Relaxed surfaces of MnSnN2 (Pna21)

Miller indices refer to the conventional cell with roughly a = 5.9 Å, b = 6.9 Å, c = 5.5 Å. A slab's termination, or an adsorbate's site, needn't be the most stable one. Unless it was free, the lattice is the bulk crystal's, which may come from another functional.

A (110) slab (12 Mn, 24 N and 12 Sn atoms, net moment 4 μB), relaxed in r2SCAN with the first 16 atoms held:
48
Lattice="5.5619 0 0 0 9.043 0 0 0 26.9616" pbc="T T F"
Sn 0.008 4.086 11.608
N 2.086 4.06 11.607
Sn 2.788 2.148 11.975
N 4.867 2.174 11.976
Sn 0.008 7.306 12.72
N 2.086 7.309 12.694
Mn 2.791 5.373 13.109
N 4.888 5.376 13.07
Mn 0.01 1.463 13.825
N 2.107 1.503 13.828
Mn 2.791 8.589 14.224
N 4.888 8.55 14.221
Mn 0.01 4.68 14.94
N 2.107 4.677 14.98
Sn 2.788 2.746 15.329
N 4.867 2.743 15.355
Sn 5.308 0.275 7.073
Sn 2.638 7.208 7.431
N 1.876 0.329 7.85
Sn 5.359 3.526 8.04
N 4.669 7.526 8.022
N 4.432 1.552 8.716
N 1.926 3.026 8.749
Mn 2.599 1.504 8.804
N 1.961 6.607 9.42
Mn 5.478 6.674 9.42
Mn 2.763 4.693 9.735
N 4.854 4.726 9.763
Mn 5.48 0.881 10.408
N 2.096 0.824 10.532
Sn 2.759 7.88 10.81
N 4.85 7.953 10.881
N 2.077 7.902 16.057
Sn 5.561 7.917 16.073
Sn 2.72 5.978 16.5
N 4.822 5.998 16.462
N 2.094 2.109 17.19
Sn 0.015 2.205 17.234
N 4.877 0.222 17.549
Mn 2.723 0.146 17.655
N 1.978 5.357 18.335
Mn 5.476 5.389 18.262
N 4.846 3.647 18.441
Mn 2.875 3.549 18.492
Mn 0.015 8.38 19.069
N 1.739 8.391 19.204
N 4.792 6.875 19.328
Sn 2.657 6.598 20.045

A (100) slab (8 Mn, 16 N and 8 Sn atoms, net moment 4 μB), relaxed in r2SCAN:
32
Lattice="5.5619 0 0 0 6.8731 0 0 0 24.0931" pbc="T T F"
Sn 2.734 2.507 6.841
N 4.799 2.416 7.567
Mn 2.876 6.02 7.575
N 4.864 6.154 7.552
N 2.103 4.229 8.064
Sn 0.023 4.266 8.132
Mn 5.488 0.84 8.217
N 1.876 0.895 8.192
Mn 2.845 4.308 10.033
Sn 2.781 0.92 10.075
N 4.909 0.856 10.07
N 4.935 4.31 10.131
N 2.144 6.055 11.036
Mn 0.059 2.61 11.075
N 2.158 2.612 11.089
Sn 0.059 6.007 11.053
Sn 2.84 2.57 13.04
Mn 2.84 6.047 13.018
N 4.939 6.049 13.004
N 4.925 2.618 13.057
N 2.154 0.874 13.962
N 2.128 4.293 14.023
Sn 0 4.356 14.018
Mn 0.064 0.872 14.06
Mn 2.707 4.276 15.876
N 4.657 4.331 15.901
Sn 2.804 0.829 15.961
N 4.884 0.793 16.029
Mn 0.095 2.583 16.518
N 2.083 2.717 16.541
N 2.018 5.853 16.526
Sn 5.515 5.944 17.252

A (001) slab (8 Mn, 16 N and 8 Sn atoms, net moment 2 μB), relaxed in r2SCAN with the first 16 atoms held:
32
Lattice="5.8768 0 0 0 6.8731 0 0 0 23.3271" pbc="T T F"
N 2.439 0.886 9.941
N 5.378 2.551 9.941
N 2.466 4.273 9.921
N 5.404 6.036 9.921
Sn 0.49 0.856 10.623
Sn 3.429 2.581 10.623
Mn 0.471 4.295 10.625
Mn 3.41 6.015 10.625
N 0.473 0.837 12.702
N 3.411 2.6 12.702
N 0.499 4.323 12.722
N 3.437 5.987 12.722
Mn 2.467 0.858 13.406
Mn 5.406 2.578 13.406
Sn 2.448 4.292 13.404
Sn 5.386 6.017 13.404
N 3.319 6.092 7.427
N 0.359 4.148 7.468
N 3.639 2.533 7.63
N 0.537 0.976 7.664
Sn 2.454 4.247 7.832
Sn 5.355 6.035 7.83
Mn 2.456 0.894 8.003
Mn 5.424 2.528 8.004
N 5.374 2.497 15.42
N 2.387 0.905 15.5
N 2.454 4.278 15.479
N 5.389 6.035 15.472
Mn 0.422 4.259 15.843
Mn 3.369 6.079 15.816
Sn 3.446 2.565 16.282
Sn 0.467 0.824 16.533

A (120) slab (16 Mn, 32 N and 16 Sn atoms), relaxed in r2SCAN:
64
Lattice="5.5619 0 0 0 13.6157 0 0 0 24.2245" pbc="T T F"
Sn 5.478 10.236 6.881
Sn 5.484 13.56 6.942
N 2.071 6.807 7.334
N 2.105 3.239 7.545
Mn 0.13 3.265 7.466
Mn 0.088 6.834 7.505
N 2.019 10.423 7.614
N 2.075 13.373 7.752
N 4.87 8.578 8.149
Mn 2.698 1.6 8.201
N 4.777 1.587 8.176
N 4.901 5.044 8.205
Sn 2.801 5.063 8.167
Sn 2.797 8.53 8.172
N 4.555 11.867 8.2
Mn 2.753 11.891 8.315
Mn 0.004 11.811 10.032
N 2.094 1.63 10.112
Sn 5.557 1.621 10.1
Mn 0.057 8.438 10.08
N 2.181 11.827 10.136
Sn 0.067 5.044 10.178
N 2.139 5.078 10.174
N 2.144 8.458 10.167
N 4.916 3.326 11.102
Mn 2.82 3.383 11.136
Sn 2.848 10.101 11.146
N 4.926 10.131 11.139
N 4.91 13.534 11.075
Sn 2.834 13.563 11.099
N 4.935 6.73 11.172
Mn 2.833 6.762 11.159
Mn 0.039 3.294 13.088
N 2.135 3.351 13.122
Sn 0.053 6.73 13.125
N 2.129 6.759 13.149
Sn 0.067 10.192 13.078
N 2.145 10.162 13.085
Mn 0.052 13.53 13.064
N 2.153 13.562 13.051
Sn 2.847 1.633 14.046
N 4.92 1.599 14.05
N 4.875 5.048 14.111
Sn 2.776 5.056 14.124
N 4.961 8.466 14.087
N 4.924 11.835 14.056
Mn 2.838 11.854 14.144
Mn 2.785 8.482 14.192
Mn 5.533 8.402 15.908
N 2.119 1.633 16.019
N 1.996 5.091 16.048
Mn 5.479 5.078 16.022
N 1.774 8.426 16.023
Sn 0.019 1.614 16.057
N 2.088 11.715 16.075
Sn 0.015 11.763 16.052
N 4.856 6.92 16.472
N 4.799 9.87 16.61
N 4.885 3.438 16.679
Mn 2.868 13.458 16.719
Mn 2.91 3.413 16.757
N 4.851 13.486 16.89
Sn 2.703 6.733 17.282
Sn 2.696 10.056 17.343

A (001) slab (24 Mn, 48 N and 24 Sn atoms), relaxed in r2SCAN with the first 48 atoms held:
96
Lattice="6.8731 0 0 0 17.6305 0 0 0 23.3271" pbc="T T F"
N 2.551 0.499 9.941
N 6.036 0.473 9.921
N 0.886 3.437 9.941
N 4.273 3.411 9.921
N 6.036 6.349 9.921
N 2.551 6.376 9.941
N 0.886 9.314 9.941
N 4.273 9.288 9.921
N 6.036 12.226 9.921
N 2.551 12.253 9.941
N 0.886 15.191 9.941
N 4.273 15.165 9.921
Sn 2.581 2.448 10.623
Mn 6.015 2.467 10.625
Sn 0.856 5.386 10.623
Mn 4.295 5.406 10.625
Sn 2.581 8.325 10.623
Mn 6.015 8.344 10.625
Sn 0.856 11.263 10.623
Mn 4.295 11.282 10.625
Sn 2.581 14.202 10.623
Mn 6.015 14.221 10.625
Sn 0.856 17.14 10.623
Mn 4.295 17.159 10.625
N 5.987 2.439 12.722
N 2.6 2.466 12.702
N 0.837 5.404 12.702
N 4.323 5.378 12.722
N 2.6 8.343 12.702
N 5.987 8.316 12.722
N 0.837 11.281 12.702
N 4.323 11.255 12.722
N 2.6 14.219 12.702
N 5.987 14.193 12.722
N 4.323 17.132 12.722
N 0.837 17.158 12.702
Mn 2.578 0.471 13.406
Sn 6.017 0.49 13.404
Mn 0.858 3.41 13.406
Sn 4.292 3.429 13.404
Mn 2.578 6.348 13.406
Sn 6.017 6.367 13.404
Mn 0.858 9.286 13.406
Sn 4.292 9.306 13.404
Mn 2.578 12.225 13.406
Sn 6.017 12.244 13.404
Mn 0.858 15.163 13.406
Sn 4.292 15.182 13.404
N 4.22 5.494 7.428
N 4.22 11.371 7.428
N 4.22 17.248 7.428
N 6.165 2.579 7.468
N 6.165 8.456 7.468
N 6.165 14.332 7.468
N 0.904 5.175 7.629
N 0.904 11.052 7.629
N 0.904 16.929 7.629
N 2.463 2.397 7.664
N 2.463 8.274 7.664
N 2.463 14.151 7.664
Sn 6.064 0.483 7.832
Sn 4.277 3.458 7.83
Sn 6.064 6.36 7.832
Sn 4.277 9.335 7.83
Sn 6.064 12.237 7.832
Sn 4.277 15.212 7.83
Mn 2.545 0.482 8.004
Mn 0.911 3.392 8.004
Mn 2.545 6.358 8.004
Mn 0.911 9.269 8.004
Mn 2.545 12.235 8.004
Mn 0.911 15.146 8.004
N 2.499 0.501 15.418
N 2.499 6.378 15.418
N 2.499 12.255 15.418
N 6.037 0.488 15.471
N 4.279 3.42 15.479
N 0.905 3.49 15.507
N 6.037 6.364 15.471
N 4.279 9.297 15.479
N 0.905 9.367 15.507
N 6.037 12.241 15.471
N 0.905 15.244 15.507
N 4.279 15.174 15.479
Mn 6.081 2.507 15.817
Mn 4.26 5.453 15.843
Mn 6.081 8.384 15.817
Mn 4.26 11.33 15.843
Mn 6.081 14.261 15.817
Mn 4.26 17.207 15.843
Sn 2.567 2.429 16.281
Sn 2.567 8.306 16.281
Sn 2.567 14.183 16.281
Sn 0.826 5.413 16.534
Sn 0.826 11.289 16.534
Sn 0.826 17.166 16.534

A (010) slab (24 Mn, 48 N and 24 Sn atoms), relaxed in r2SCAN:
96
Lattice="5.5619 0 0 0 17.6305 0 0 0 29.7982" pbc="T T F"
Sn 2.6 5.075 7.058
N 4.757 4.873 7.663
N 1.614 3.162 7.87
Mn 5.399 3.318 8.091
Sn 5.336 0.131 8.65
N 4.289 2.117 8.826
N 2.081 6.216 8.829
Sn 0.012 6.307 8.987
N 4.846 8.199 8.981
Mn 2.51 2.261 9.091
Mn 2.866 8.056 9.101
N 1.849 0.736 9.47
Sn 5.528 14.991 10.38
N 2.247 3.373 10.648
Sn 0.103 3.491 10.628
Mn 2.875 5.431 10.599
N 2.108 9.257 10.598
Sn 5.553 9.317 10.561
N 4.608 17.068 10.605
Mn 2.732 17.18 10.746
N 4.944 5.419 10.786
Mn 2.85 11.146 10.796
N 4.724 11.163 10.75
N 2.075 15.513 10.871
Mn 0.075 0.356 12.192
Mn 0.046 12.224 12.213
Sn 2.956 2.421 12.348
N 5.033 2.4 12.269
Sn 2.872 8.311 12.332
N 4.946 8.33 12.331
N 2.163 12.305 12.289
N 4.945 14.225 12.299
Sn 2.881 14.253 12.315
N 2.234 0.456 12.369
Mn 0.109 6.394 12.434
N 2.197 6.356 12.364
Mn 0.136 3.425 14.002
N 2.233 3.41 14.003
Mn 0.075 9.283 14.036
N 2.175 9.338 13.991
Sn 2.883 11.282 13.991
N 4.958 11.298 14.039
Mn 0.12 15.146 13.98
N 4.987 17.156 14.038
Sn 2.887 5.381 14.067
N 4.96 5.378 14.121
N 2.212 15.168 14.071
Sn 2.912 17.094 14.098
Sn 0.131 0.543 15.689
N 2.206 0.48 15.749
N 4.993 2.468 15.716
N 2.177 6.338 15.748
Sn 0.106 12.255 15.719
N 2.179 12.258 15.665
Mn 2.901 2.49 15.807
Sn 0.102 6.354 15.795
N 4.956 8.298 15.795
Mn 2.856 8.353 15.751
Mn 2.917 14.211 15.784
N 5.014 14.226 15.783
Mn 2.89 11.243 17.353
N 4.978 11.28 17.423
Sn 0.175 15.215 17.439
N 5.015 17.179 17.418
Sn 0.1 3.383 17.472
N 2.164 3.411 17.488
N 4.943 5.331 17.498
Sn 0.091 9.326 17.455
N 2.165 9.306 17.455
N 2.252 15.236 17.518
Mn 2.826 5.412 17.573
Mn 2.856 17.28 17.595
N 4.856 2.124 18.917
Mn 5.513 0.456 19.041
Mn 0.069 6.49 18.99
N 1.943 6.473 19.036
N 2.163 12.217 19.001
N 5.027 14.262 19.139
N 1.828 0.568 19.182
Sn 2.772 8.319 19.225
N 4.889 8.379 19.188
Mn 0.094 12.205 19.188
Sn 2.883 14.145 19.159
Sn 2.747 2.645 19.407
N 4.631 16.9 20.318
Mn 0.086 9.579 20.686
Mn 5.291 15.375 20.695
N 2.065 9.437 20.805
Sn 2.793 11.329 20.799
N 4.863 11.419 20.958
N 1.51 15.518 20.959
Sn 2.555 17.504 21.136
Mn 2.618 14.318 21.697
N 4.396 14.473 21.917
N 1.977 12.762 22.124
Sn 5.381 12.56 22.729
